Relaxed structures from a DFT study of AlH3(N(CH3)3) adsorbed on Mo(110)

They can include metastable forms and reference structures, such as a clean host or a free molecule. Learned potentials proposed many of the starting structures, and made any amorphous part.

A slab (AlC3H12Mo64N), relaxed in rev-vdW-DF2 with the first 32 atoms held:
81
Lattice="10.9074 0 0 -3.6358 10.2836 0 0 0 27.5" pbc="T T F"
Mo 0 0 6
Mo 2.727 0 6
Mo 5.454 0 6
Mo 8.181 0 6
Mo -0.909 2.571 6
Mo 1.818 2.571 6
Mo 4.545 2.571 6
Mo 7.272 2.571 6
Mo -1.818 5.142 6
Mo 0.909 5.142 6
Mo 3.636 5.142 6
Mo 6.363 5.142 6
Mo -2.727 7.713 6
Mo 0 7.713 6
Mo 2.727 7.713 6
Mo 5.454 7.713 6
Mo 0.909 1.285 8.226
Mo 3.636 1.285 8.226
Mo 6.363 1.285 8.226
Mo 9.089 1.285 8.226
Mo 0 3.856 8.226
Mo 2.727 3.856 8.226
Mo 5.454 3.856 8.226
Mo 8.181 3.856 8.226
Mo -0.909 6.427 8.226
Mo 1.818 6.427 8.226
Mo 4.545 6.427 8.226
Mo 7.272 6.427 8.226
Mo -1.818 8.998 8.226
Mo 0.909 8.998 8.226
Mo 3.636 8.998 8.226
Mo 6.363 8.998 8.226
Mo 4.532 2.58 10.45
Mo 6.381 5.158 10.445
Mo -0.918 10.261 10.445
Mo 5.448 0.005 10.463
Mo 8.178 0.002 10.46
Mo 10.904 0.003 10.47
Mo -0.91 2.572 10.456
Mo 1.822 2.555 10.468
Mo 7.265 2.575 10.463
Mo -1.814 5.139 10.457
Mo 0.916 5.136 10.459
Mo 3.652 5.143 10.468
Mo -2.727 7.713 10.473
Mo 0.004 7.71 10.457
Mo 2.725 7.713 10.456
Mo 5.45 7.715 10.47
Mo 3.644 1.224 12.648
Mo 0.883 1.278 12.591
Mo 6.387 1.269 12.609
Mo 9.073 1.284 12.612
Mo -0.04 3.859 12.62
Mo 5.514 3.87 12.648
Mo 8.22 3.853 12.609
Mo -0.905 6.425 12.599
Mo 7.274 6.44 12.599
Mo 1.802 6.464 12.62
Mo 4.542 6.454 12.591
Mo -1.829 8.991 12.599
Mo 0.925 8.962 12.609
Mo 3.632 9.014 12.612
Mo 6.364 8.997 12.611
Mo 2.629 3.925 12.664
H 3.549 1.188 14.491
H 2.639 3.914 14.529
H 5.513 3.977 14.491
Al 4.107 2.881 14.581
H 5.329 0.997 16.532
H 6.318 2.484 16.529
N 4.222 2.805 16.59
H 2.913 1.144 16.732
H 5.248 4.657 16.717
H 2.117 2.74 16.822
H 3.468 4.772 16.821
C 5.424 2.007 16.953
C 2.997 2.161 17.134
C 4.345 4.186 17.127
H 5.516 1.947 18.051
H 3.051 2.127 18.234
H 4.407 4.154 18.228

A slab (AlC3H12Mo64N), relaxed in rev-vdW-DF2 with the first 32 atoms held:
81
Lattice="10.9074 0 0 -3.6358 10.2836 0 0 0 27.5" pbc="T T F"
Mo 0 0 6
Mo 2.727 0 6
Mo 5.454 0 6
Mo 8.181 0 6
Mo -0.909 2.571 6
Mo 1.818 2.571 6
Mo 4.545 2.571 6
Mo 7.272 2.571 6
Mo -1.818 5.142 6
Mo 0.909 5.142 6
Mo 3.636 5.142 6
Mo 6.363 5.142 6
Mo -2.727 7.713 6
Mo 0 7.713 6
Mo 2.727 7.713 6
Mo 5.454 7.713 6
Mo 0.909 1.285 8.226
Mo 3.636 1.285 8.226
Mo 6.363 1.285 8.226
Mo 9.089 1.285 8.226
Mo 0 3.856 8.226
Mo 2.727 3.856 8.226
Mo 5.454 3.856 8.226
Mo 8.181 3.856 8.226
Mo -0.909 6.427 8.226
Mo 1.818 6.427 8.226
Mo 4.545 6.427 8.226
Mo 7.272 6.427 8.226
Mo -1.818 8.998 8.226
Mo 0.909 8.998 8.226
Mo 3.636 8.998 8.226
Mo 6.363 8.998 8.226
Mo 10.894 0.009 10.45
Mo 1.837 2.587 10.445
Mo 5.445 7.69 10.445
Mo 2.721 0.004 10.463
Mo 5.453 0.001 10.456
Mo -0.893 2.572 10.468
Mo 4.548 2.568 10.457
Mo 7.279 2.566 10.459
Mo 0.905 5.144 10.47
Mo 3.636 5.142 10.473
Mo 6.366 5.139 10.457
Mo 9.088 5.142 10.456
Mo -0.003 7.715 10.46
Mo 2.723 7.716 10.47
Mo 8.175 7.717 10.463
Mo 4.549 10.268 10.468
Mo 0.969 1.298 12.648
Mo 3.675 1.282 12.609
Mo 6.323 1.288 12.62
Mo -0.002 3.884 12.591
Mo 2.73 3.869 12.599
Mo 5.458 3.853 12.599
Mo 8.165 3.893 12.62
Mo -0.913 6.443 12.612
Mo 1.82 6.426 12.611
Mo 4.534 6.42 12.599
Mo 7.288 6.391 12.609
Mo 6.371 8.937 12.648
Mo -1.794 8.981 12.609
Mo 0.893 8.997 12.612
Mo 3.609 8.991 12.591
Mo 8.992 1.354 12.664
H 9.002 1.348 14.528
H 0.971 1.4 14.492
H 6.273 8.901 14.491
Al 10.468 0.31 14.581
H -2.927 8.667 16.533
H -1.886 10.118 16.536
N 10.575 0.23 16.59
H 0.758 2.043 16.728
H 5.57 8.9 16.719
H 8.468 0.24 16.817
H 9.891 2.222 16.821
C -2.797 9.672 16.956
C -0.164 1.604 17.132
C 5.69 9.911 17.127
H -2.71 9.607 18.053
H -0.111 1.567 18.232
H 5.74 9.868 18.227

A slab (AlC3H12Mo64N), relaxed in rev-vdW-DF2 with the first 32 atoms held:
81
Lattice="10.9074 0 0 -3.6358 10.2836 0 0 0 27.5" pbc="T T F"
Mo 0 0 6
Mo 2.727 0 6
Mo 5.454 0 6
Mo 8.181 0 6
Mo -0.909 2.571 6
Mo 1.818 2.571 6
Mo 4.545 2.571 6
Mo 7.272 2.571 6
Mo -1.818 5.142 6
Mo 0.909 5.142 6
Mo 3.636 5.142 6
Mo 6.363 5.142 6
Mo -2.727 7.713 6
Mo 0 7.713 6
Mo 2.727 7.713 6
Mo 5.454 7.713 6
Mo 0.909 1.285 8.226
Mo 3.636 1.285 8.226
Mo 6.363 1.285 8.226
Mo 9.089 1.285 8.226
Mo 0 3.856 8.226
Mo 2.727 3.856 8.226
Mo 5.454 3.856 8.226
Mo 8.181 3.856 8.226
Mo -0.909 6.427 8.226
Mo 1.818 6.427 8.226
Mo 4.545 6.427 8.226
Mo 7.272 6.427 8.226
Mo -1.818 8.998 8.226
Mo 0.909 8.998 8.226
Mo 3.636 8.998 8.226
Mo 6.363 8.998 8.226
Mo 8.175 0.011 10.443
Mo 6.362 5.145 10.45
Mo -2.729 7.716 10.449
Mo 2.713 7.694 10.439
Mo 2.729 0 10.454
Mo 10.903 0.004 10.475
Mo -0.901 2.588 10.451
Mo 1.823 2.565 10.469
Mo 4.553 2.565 10.466
Mo 7.28 2.573 10.462
Mo 0.906 5.141 10.472
Mo 3.641 5.136 10.467
Mo -1.821 5.155 10.456
Mo -0.004 7.717 10.463
Mo 5.451 7.715 10.466
Mo 1.818 10.28 10.471
Mo 0.943 1.281 12.61
Mo 3.638 1.286 12.627
Mo 0.015 3.858 12.6
Mo 2.718 3.858 12.614
Mo 5.433 3.866 12.617
Mo 8.164 3.909 12.598
Mo -0.924 6.426 12.602
Mo 1.795 6.413 12.594
Mo 4.56 6.386 12.613
Mo 7.264 6.437 12.619
Mo 3.603 8.918 12.631
Mo -1.809 8.998 12.617
Mo 0.88 9.01 12.608
Mo 6.415 8.961 12.591
Mo 6.318 1.308 12.675
Mo 9.124 1.304 12.691
H 7.792 2.289 13.697
H 9.605 0.782 14.42
H 4.09 8.532 14.395
Al 7.92 0.047 14.569
H 7.118 2.113 16.55
H 5.78 0.077 16.627
N 7.899 0.141 16.571
H 8.9 2.011 16.588
H 2.944 8.77 16.736
H 6.357 10.126 16.724
H 5.377 8.631 16.775
C 7.973 1.571 16.977
C 5.432 9.676 17.108
C 2.995 9.818 17.061
H 7.951 1.646 18.077
H 5.428 9.716 18.209
H 2.958 9.874 18.161
